Relaxed structures: P4/nmm BaHfN2(001) on Cmc21 Sr2Nb2O7(010)

4 cells of BaHfN2(001) on 3 of Sr2Nb2O7(010), with [110] along [001]; the film is strained by +1.9% and −2.0% in the plane and +0.4% along its normal. The learned potential PET-MAD placed the film on the substrate, for up to three pairs of terminations. DFT then relaxed up to 6 Å on each side of the interface, with the rest of the substrate held and the rest of the film rigid, and the same atoms of each slab alone.

The interface (24 Ba, 24 Hf, 48 N, 24 Nb, 84 O and 24 Sr atoms), relaxed in r2SCAN+rVV10:
228
Lattice="0 5.7132 0 -11.8827 0 0 0 0 64" pbc="T T F"
O -11.88 1.044 7.054
O -7.919 1.044 7.054
O -3.958 1.044 7.054
O -11.88 3.892 7.431
O -7.919 3.892 7.431
O -3.958 3.892 7.431
Sr -9.9 2.408 7.743
Sr -5.94 2.408 7.743
Sr -1.979 2.408 7.743
Nb -11.878 5.456 8.325
Nb -7.917 5.456 8.325
Nb -3.956 5.456 8.325
O -9.9 5.666 8.707
O -5.94 5.666 8.707
O -1.979 5.666 8.707
O -11.881 1.749 9.734
O -7.92 1.749 9.734
O -3.959 1.749 9.734
O -11.881 4.607 10.279
O -7.92 4.607 10.279
O -3.959 4.607 10.279
Nb -11.871 2.877 11.19
Nb -7.91 2.877 11.19
Nb -3.949 2.877 11.19
Sr -9.897 0.021 11.341
Sr -5.936 0.021 11.341
Sr -1.975 0.021 11.341
O -9.901 2.993 11.424
O -5.94 2.993 11.424
O -1.979 2.993 11.424
O -7.922 1.424 12.531
O -3.961 1.424 12.531
O 0 1.424 12.531
O -7.922 4.28 12.947
O -3.961 4.28 12.947
O 0 4.28 12.947
O -9.902 0.142 14.042
O -5.941 0.142 14.042
O -1.98 0.142 14.042
Sr -9.902 2.875 14.116
Sr -5.941 2.875 14.116
Sr -1.98 2.875 14.116
Nb -7.922 0.006 14.293
Nb -3.961 0.006 14.293
Nb 0 0.006 14.293
O -7.922 1.74 15.211
O -3.961 1.74 15.211
O 0 1.74 15.211
O -7.922 4.558 15.713
O -3.961 4.558 15.713
O 0 4.558 15.713
O -9.902 2.883 16.766
O -5.941 2.883 16.766
O -1.98 2.883 16.766
Nb -7.922 2.689 17.068
Nb -3.961 2.689 17.068
Nb 0 2.689 17.068
O -7.922 1.18 18.08
O -3.961 1.18 18.08
O 0 1.18 18.08
Sr -9.902 5.352 18.236
Sr -5.941 5.352 18.236
Sr -1.98 5.352 18.236
O -7.922 3.9 18.481
O -3.961 3.9 18.481
O 0 3.9 18.481
O -9.902 1.043 20.322
O -5.941 1.043 20.322
O -1.98 1.043 20.322
Sr -7.922 2.495 20.567
Sr -3.961 2.495 20.567
Sr 0 2.495 20.567
O -9.902 4.036 20.724
O -5.941 4.036 20.724
O -1.98 4.036 20.724
Nb -9.902 5.546 21.735
Nb -5.941 5.546 21.735
Nb -1.98 5.546 21.735
O -7.922 0.026 22.038
O -3.961 0.026 22.038
O 0 0.026 22.038
O -9.902 1.701 23.09
O -5.941 1.701 23.09
O -1.98 1.701 23.09
O -9.902 4.597 23.593
O -5.941 4.597 23.593
O -1.98 4.597 23.593
Nb -9.902 2.863 24.511
Nb -5.941 2.863 24.511
Nb -1.98 2.863 24.511
Sr -7.922 0.018 24.687
Sr -3.961 0.018 24.687
Sr 0 0.018 24.687
O -7.922 2.998 24.762
O -3.961 2.998 24.762
O 0 2.998 24.762
O -9.902 1.424 25.857
O -5.941 1.424 25.857
O -1.98 1.424 25.857
O -9.902 4.28 26.273
O -5.941 4.28 26.273
O -1.98 4.28 26.273
O -11.869 0.203 27.346
O -7.941 0.103 27.383
Sr -3.976 2.892 27.395
O -3.955 0.119 27.517
Nb -1.947 0.079 27.525
Sr -11.834 2.943 27.502
Sr -7.95 2.946 27.483
Nb -9.906 0.058 27.601
Nb -5.978 0.059 27.555
O -1.963 1.757 28.541
O -9.869 1.74 28.616
O -5.979 1.75 28.559
O -10.065 4.552 29.002
O -5.947 4.582 29.007
O -1.845 4.634 29.03
O -3.951 2.882 29.913
O -0.017 2.795 30.197
O -7.898 3.022 30.261
Nb -5.914 2.808 30.408
Nb -2.01 2.772 30.413
Sr -3.964 5.565 30.382
Nb -9.879 2.763 30.533
Sr -0.054 5.505 30.854
O -2.084 1.242 31.412
O -5.86 1.28 31.416
O -9.858 1.216 31.481
O -5.649 4.087 31.71
O -2.138 4.1 31.673
O -10.01 4.119 31.761
Sr -7.748 5.42 31.767
Ba -3.78 5.299 33.926
Ba -6.682 2.542 34.032
Ba -1.12 2.537 33.984
Ba -10.178 5.382 34.257
N -7.259 5.412 34.334
N -4.063 2.531 34.502
N -1.124 5.415 34.524
N -10.292 2.489 34.556
Hf -7.128 5.395 36.339
Hf -4.109 2.527 36.45
Hf -10.098 2.527 36.479
Hf -1.163 5.398 36.485
N -5.646 1.105 37.108
N -8.586 3.976 37.132
N -5.644 3.964 37.092
N -11.567 1.101 37.233
N -8.586 1.093 37.153
N -2.659 1.1 37.213
N -11.567 3.971 37.206
N -2.661 3.972 37.187
Hf -7.113 2.536 37.836
Hf -4.163 5.39 37.845
Hf -1.171 2.538 37.868
Hf -10.068 5.389 37.87
N -7.115 2.535 39.838
N -1.174 2.535 39.838
N -10.086 5.391 39.838
N -4.144 5.391 39.838
Ba -10.086 2.536 40.062
Ba -4.145 2.536 40.062
Ba -7.115 5.393 40.062
Ba -1.174 5.393 40.062
Ba -7.116 2.536 42.601
Ba -1.175 2.536 42.601
Ba -10.087 5.393 42.601
Ba -4.145 5.393 42.601
N -10.087 2.534 42.826
N -4.146 2.534 42.826
N -7.117 5.391 42.826
N -1.175 5.391 42.826
Hf -10.087 2.535 44.807
Hf -4.146 2.535 44.807
Hf -7.117 5.391 44.807
Hf -1.175 5.391 44.807
N -11.572 1.107 45.525
N -8.601 1.107 45.525
N -5.631 1.107 45.525
N -2.66 1.107 45.525
N -11.572 3.963 45.525
N -8.602 3.964 45.525
N -5.63 3.963 45.525
N -2.66 3.964 45.525
Hf -7.116 2.536 46.243
Hf -1.175 2.536 46.243
Hf -10.087 5.392 46.243
Hf -4.146 5.392 46.243
N -7.115 2.535 48.224
N -1.174 2.535 48.224
N -10.086 5.391 48.224
N -4.144 5.391 48.224
Ba -10.086 2.536 48.449
Ba -4.145 2.536 48.449
Ba -7.115 5.393 48.449
Ba -1.174 5.393 48.449
Ba -7.116 2.536 50.987
Ba -1.175 2.536 50.987
Ba -10.087 5.393 50.987
Ba -4.145 5.393 50.987
N -10.087 2.534 51.212
N -4.146 2.534 51.212
N -7.117 5.391 51.212
N -1.175 5.391 51.212
Hf -10.086 2.534 53.19
Hf -4.144 2.534 53.19
Hf -7.115 5.39 53.19
Hf -1.174 5.39 53.19
N -11.57 1.104 53.901
N -8.599 1.104 53.899
N -5.629 1.104 53.901
N -2.658 1.104 53.899
N -11.57 3.96 53.899
N -8.6 3.961 53.901
N -5.628 3.96 53.899
N -2.658 3.961 53.901
Hf -7.115 2.532 54.623
Hf -1.173 2.532 54.623
Hf -10.085 5.388 54.623
Hf -4.144 5.388 54.623
N -7.114 2.526 56.586
N -1.173 2.526 56.586
N -10.085 5.382 56.586
N -4.144 5.382 56.586
Ba -10.08 2.534 56.934
Ba -4.138 2.534 56.934
Ba -7.109 5.391 56.934
Ba -1.168 5.391 56.934

The strained slab of P4/nmm BaHfN2(001) alone (24 Ba, 24 Hf and 48 N atoms), relaxed in r2SCAN+rVV10:
96
Lattice="0 5.7132 0 -11.8827 0 0 0 0 36" pbc="T T F"
Ba -7.036 2.558 6.66
Ba -1.095 2.555 6.661
Ba -10.009 5.409 6.66
Ba -4.065 5.411 6.66
N -10.119 2.547 6.955
N -4.177 2.544 6.955
N -7.148 5.397 6.955
N -1.207 5.4 6.955
Hf -10.086 2.549 8.918
Hf -4.145 2.548 8.918
Hf -7.116 5.405 8.918
Hf -1.175 5.405 8.919
N -11.575 1.123 9.637
N -8.605 1.118 9.637
N -5.634 1.122 9.637
N -2.663 1.119 9.638
N -11.575 3.975 9.637
N -8.604 3.979 9.638
N -5.634 3.975 9.638
N -2.663 3.979 9.637
Hf -7.12 2.548 10.351
Hf -1.179 2.549 10.351
Hf -10.09 5.405 10.351
Hf -4.149 5.405 10.351
N -7.123 2.549 12.325
N -1.182 2.549 12.325
N -10.094 5.405 12.325
N -4.153 5.405 12.325
Ba -10.094 2.55 12.549
Ba -4.153 2.55 12.549
Ba -7.123 5.407 12.549
Ba -1.182 5.407 12.549
Ba -7.124 2.55 15.088
Ba -1.183 2.55 15.088
Ba -10.095 5.407 15.088
Ba -4.154 5.407 15.088
N -10.095 2.548 15.312
N -4.154 2.548 15.312
N -7.125 5.404 15.312
N -1.183 5.404 15.312
Hf -10.096 2.549 17.294
Hf -4.154 2.549 17.294
Hf -7.125 5.405 17.294
Hf -1.183 5.405 17.294
N -11.581 1.121 18.012
N -8.609 1.12 18.012
N -5.639 1.121 18.012
N -2.668 1.12 18.012
N -11.58 3.977 18.012
N -8.61 3.977 18.012
N -5.639 3.977 18.012
N -2.669 3.977 18.012
Hf -7.125 2.55 18.73
Hf -1.183 2.55 18.73
Hf -10.095 5.406 18.73
Hf -4.154 5.406 18.73
N -7.123 2.549 20.711
N -1.182 2.549 20.711
N -10.094 5.405 20.711
N -4.153 5.405 20.711
Ba -10.094 2.55 20.935
Ba -4.153 2.55 20.935
Ba -7.123 5.407 20.935
Ba -1.182 5.407 20.935
Ba -7.124 2.55 23.474
Ba -1.183 2.55 23.474
Ba -10.095 5.407 23.474
Ba -4.154 5.407 23.474
N -10.095 2.548 23.699
N -4.154 2.548 23.699
N -7.125 5.404 23.699
N -1.183 5.404 23.699
Hf -10.094 2.547 25.677
Hf -4.152 2.547 25.677
Hf -7.123 5.404 25.677
Hf -1.182 5.404 25.677
N -11.578 1.118 26.388
N -8.607 1.118 26.386
N -5.637 1.118 26.388
N -2.666 1.118 26.386
N -11.578 3.974 26.386
N -8.608 3.974 26.388
N -5.637 3.974 26.386
N -2.666 3.974 26.388
Hf -7.123 2.546 27.11
Hf -1.181 2.546 27.11
Hf -10.093 5.402 27.11
Hf -4.152 5.402 27.11
N -7.123 2.54 29.073
N -1.181 2.54 29.073
N -10.093 5.396 29.073
N -4.152 5.396 29.073
Ba -10.088 2.548 29.421
Ba -4.147 2.548 29.421
Ba -7.117 5.404 29.421
Ba -1.176 5.404 29.421
